Relaxed structures: P63/mmc MoSe2(0001) on P63mc ZnO(0001)A

4 cells of MoSe2(0001) on 4 of ZnO(0001)A, with [1-210] along [11-20]; the film is strained by −2.4% and −2.4% in the plane and +1.6% along its normal. The learned potential PET-MAD placed the film on the substrate, for up to three pairs of terminations. DFT then relaxed up to 6 Å on each side of the interface, with the rest of the substrate held and the rest of the film rigid, and the same atoms of each slab alone.

The interface (16 Mo, 36 O, 32 Se and 36 Zn atoms), relaxed in r2SCAN+rVV10:
120
Lattice="6.4641 0 0 -3.232 5.5981 0 0 0 61.44" pbc="T T F"
Zn -1.614 2.807 6.693
O 4.848 1.047 7.521
O -0.098 3.687 7.527
O 3.324 3.684 7.527
O 1.618 0.937 7.606
Zn 1.617 4.67 7.927
Zn 0.111 1.802 8.296
Zn 3.121 1.805 8.299
Zn -1.62 4.796 8.305
O 1.618 4.664 10.001
O -0.006 1.868 10.241
O 3.228 1.867 10.247
O -1.617 4.662 10.248
Zn 1.614 0.933 10.836
Zn 4.846 0.889 10.792
Zn 0.039 3.752 10.794
Zn 3.193 3.751 10.797
O 1.616 0.933 12.779
O 4.848 0.933 12.779
O 0 3.732 12.779
O 3.232 3.732 12.779
Zn 0 1.866 13.404
Zn 3.232 1.866 13.404
Zn -1.616 4.665 13.404
Zn 1.616 4.665 13.404
O 0 1.866 15.38
O 3.232 1.866 15.38
O -1.616 4.665 15.38
O 1.616 4.665 15.38
Zn 1.616 0.933 16.005
Zn 4.848 0.933 16.005
Zn 0 3.732 16.005
Zn 3.232 3.732 16.005
O 1.616 0.933 17.98
O 4.848 0.933 17.98
O 0 3.732 17.98
O 3.232 3.732 17.98
Zn 0 1.866 18.606
Zn 3.232 1.866 18.606
Zn -1.616 4.665 18.606
Zn 1.616 4.665 18.606
O 0 1.866 20.581
O 3.232 1.866 20.581
O -1.616 4.665 20.581
O 1.616 4.665 20.581
Zn 1.616 0.933 21.207
Zn 4.848 0.933 21.207
Zn 0 3.732 21.207
Zn 3.232 3.732 21.207
O 1.616 0.933 23.182
O 4.848 0.933 23.182
O 0 3.732 23.182
O 3.232 3.732 23.182
Zn 0 1.866 23.808
Zn 3.232 1.866 23.808
Zn -1.616 4.665 23.808
Zn 1.616 4.665 23.808
O 1.615 4.666 25.746
O -0.011 1.872 25.786
O 3.241 1.873 25.786
O -1.616 4.654 25.786
Zn 1.615 0.934 26.315
Zn 4.846 0.885 26.453
Zn 0.041 3.756 26.453
Zn 3.191 3.757 26.452
O 1.614 0.935 28.365
O 4.843 0.934 28.398
O 0.003 3.733 28.398
O 3.23 3.739 28.397
Zn -0.034 1.884 28.688
Zn 3.26 1.89 28.688
Zn -1.614 4.631 28.688
Se -0.016 1.875 31.428
Se 3.211 1.875 31.428
Se -1.635 4.678 31.428
Se 1.597 4.675 31.373
Mo 3.224 0.004 33.096
Mo 6.434 0.004 33.096
Mo 1.597 2.822 33.096
Mo 4.83 2.809 33.098
Se -0.018 1.876 34.779
Se 3.213 1.876 34.779
Se -1.635 4.676 34.779
Se 1.597 4.676 34.788
Se 3.215 0.011 38.041
Se 6.447 0.011 38.041
Se 1.599 2.81 38.041
Se 4.831 2.81 38.041
Mo -0.017 1.877 39.727
Mo 3.215 1.877 39.727
Mo -1.633 4.676 39.727
Mo 1.599 4.676 39.727
Se 3.215 0.011 41.412
Se 6.447 0.011 41.412
Se 1.599 2.81 41.412
Se 4.831 2.81 41.412
Se -0.017 1.877 44.708
Se 3.215 1.877 44.708
Se -1.633 4.676 44.708
Se 1.599 4.676 44.708
Mo 3.215 0.011 46.394
Mo 6.447 0.011 46.394
Mo 1.599 2.81 46.394
Mo 4.831 2.81 46.394
Se -0.017 1.877 48.079
Se 3.215 1.877 48.079
Se -1.633 4.676 48.079
Se 1.599 4.676 48.079
Se 3.215 0.015 51.369
Se 6.447 0.015 51.369
Se 1.599 2.814 51.369
Se 4.831 2.814 51.369
Mo -0.017 1.882 53.044
Mo 3.215 1.882 53.044
Mo -1.633 4.681 53.044
Mo 1.599 4.681 53.044
Se 3.215 0.018 54.725
Se 6.447 0.018 54.725
Se 1.599 2.817 54.725
Se 4.831 2.817 54.725

The strained slab of P63/mmc MoSe2(0001) alone (16 Mo and 32 Se atoms), relaxed in r2SCAN+rVV10:
48
Lattice="6.4641 0 0 -3.232 5.5981 0 0 0 38.4" pbc="T T F"
Se -0.015 1.877 7.537
Se 3.217 1.877 7.536
Se -1.631 4.676 7.537
Se 1.601 4.676 7.537
Mo 3.217 0.012 9.219
Mo 6.449 0.011 9.219
Mo 1.602 2.81 9.219
Mo 4.833 2.81 9.219
Se -0.015 1.877 10.903
Se 3.217 1.877 10.903
Se -1.631 4.676 10.903
Se 1.601 4.676 10.903
Se 3.215 0.013 14.18
Se 6.447 0.013 14.18
Se 1.599 2.812 14.18
Se 4.831 2.812 14.18
Mo -0.017 1.879 15.865
Mo 3.215 1.879 15.865
Mo -1.633 4.678 15.865
Mo 1.599 4.678 15.865
Se 3.215 0.013 17.551
Se 6.447 0.013 17.551
Se 1.599 2.812 17.551
Se 4.831 2.812 17.551
Se -0.017 1.879 20.847
Se 3.215 1.879 20.847
Se -1.633 4.678 20.847
Se 1.599 4.678 20.847
Mo 3.215 0.013 22.532
Mo 6.447 0.013 22.532
Mo 1.599 2.812 22.532
Mo 4.831 2.812 22.532
Se -0.017 1.879 24.218
Se 3.215 1.879 24.218
Se -1.633 4.678 24.218
Se 1.599 4.678 24.218
Se 3.215 0.017 27.508
Se 6.447 0.017 27.508
Se 1.599 2.816 27.508
Se 4.831 2.816 27.508
Mo -0.017 1.883 29.182
Mo 3.215 1.883 29.182
Mo -1.633 4.682 29.182
Mo 1.599 4.682 29.182
Se 3.216 0.02 30.864
Se 6.448 0.02 30.864
Se 1.6 2.819 30.864
Se 4.832 2.819 30.864

The interface (16 Mo, 36 O, 32 Se and 36 Zn atoms), relaxed in r2SCAN+rVV10:
120
Lattice="6.4641 0 0 -3.232 5.5981 0 0 0 61.44" pbc="T T F"
O 1.612 0.902 6.819
O -0.032 3.749 6.825
O 3.259 3.75 6.823
Zn -1.618 4.667 7.328
Zn 0.236 2.005 7.401
Zn 2.99 2.005 7.397
Zn 1.613 4.393 7.391
O -0.012 1.861 9.341
O 3.242 1.861 9.336
O 1.615 4.678 9.333
O -1.617 4.666 9.377
Zn 1.615 0.912 9.976
Zn 4.846 0.931 9.979
Zn -0.019 3.743 9.975
Zn 3.249 3.742 9.975
O 1.616 0.933 11.946
O 4.848 0.933 11.946
O 0 3.732 11.946
O 3.232 3.732 11.946
Zn 0 1.866 12.571
Zn 3.232 1.866 12.571
Zn -1.616 4.665 12.571
Zn 1.616 4.665 12.571
O 0 1.866 14.547
O 3.232 1.866 14.547
O -1.616 4.665 14.547
O 1.616 4.665 14.547
Zn 1.616 0.933 15.172
Zn 4.848 0.933 15.172
Zn 0 3.732 15.172
Zn 3.232 3.732 15.172
O 1.616 0.933 17.148
O 4.848 0.933 17.148
O 0 3.732 17.148
O 3.232 3.732 17.148
Zn 0 1.866 17.773
Zn 3.232 1.866 17.773
Zn -1.616 4.665 17.773
Zn 1.616 4.665 17.773
O 0 1.866 19.749
O 3.232 1.866 19.749
O -1.616 4.665 19.749
O 1.616 4.665 19.749
Zn 1.616 0.933 20.374
Zn 4.848 0.933 20.374
Zn 0 3.732 20.374
Zn 3.232 3.732 20.374
O 1.616 0.933 22.35
O 4.848 0.933 22.35
O 0 3.732 22.35
O 3.232 3.732 22.35
Zn 0 1.866 22.975
Zn 3.232 1.866 22.975
Zn -1.616 4.665 22.975
Zn 1.616 4.665 22.975
O -1.614 4.666 24.916
O -0.045 1.84 24.954
O 3.281 1.84 24.954
O 1.618 4.72 24.954
Zn 1.618 0.955 25.494
Zn 0.021 3.722 25.494
Zn 3.216 3.722 25.494
Zn 4.85 0.934 25.798
O 1.621 0.903 27.442
O 3.265 3.75 27.441
O -0.023 3.75 27.441
Zn -1.611 4.667 27.792
O 4.853 0.935 27.871
Zn 0.137 1.944 28.3
Zn 3.106 1.944 28.302
Zn 1.621 4.515 28.301
O 1.622 2.802 29.319
Se -1.596 4.675 31.324
Se -0.003 1.863 31.367
Se 3.274 1.863 31.366
Se 1.636 4.701 31.367
Mo 1.636 0.942 33.023
Mo 0.018 3.742 33.023
Mo 3.253 3.742 33.023
Mo 4.867 0.944 33.077
Se 0.034 1.884 34.724
Se 3.238 1.884 34.724
Se -1.596 4.675 34.708
Se 1.636 4.659 34.723
Se 0.029 0.014 38.078
Se 3.261 0.014 38.078
Se -1.587 2.813 38.078
Se 1.645 2.813 38.078
Mo 1.645 0.947 39.763
Mo 4.877 0.947 39.763
Mo 0.029 3.746 39.763
Mo 3.261 3.746 39.763
Se 0.029 0.014 41.449
Se 3.261 0.014 41.449
Se -1.587 2.813 41.449
Se 1.645 2.813 41.449
Se 1.645 0.947 44.745
Se 4.877 0.947 44.745
Se 0.029 3.746 44.745
Se 3.261 3.746 44.745
Mo 0.029 0.014 46.431
Mo 3.261 0.014 46.431
Mo -1.587 2.813 46.431
Mo 1.645 2.813 46.431
Se 1.645 0.947 48.116
Se 4.877 0.947 48.116
Se 0.029 3.746 48.116
Se 3.261 3.746 48.116
Se 0.032 0.017 51.406
Se 3.264 0.017 51.406
Se -1.584 2.816 51.406
Se 1.648 2.816 51.406
Mo 1.649 0.95 53.081
Mo 4.881 0.95 53.081
Mo 0.033 3.749 53.081
Mo 3.265 3.749 53.081
Se 0.035 0.017 54.762
Se 3.267 0.017 54.762
Se -1.581 2.816 54.762
Se 1.651 2.816 54.762
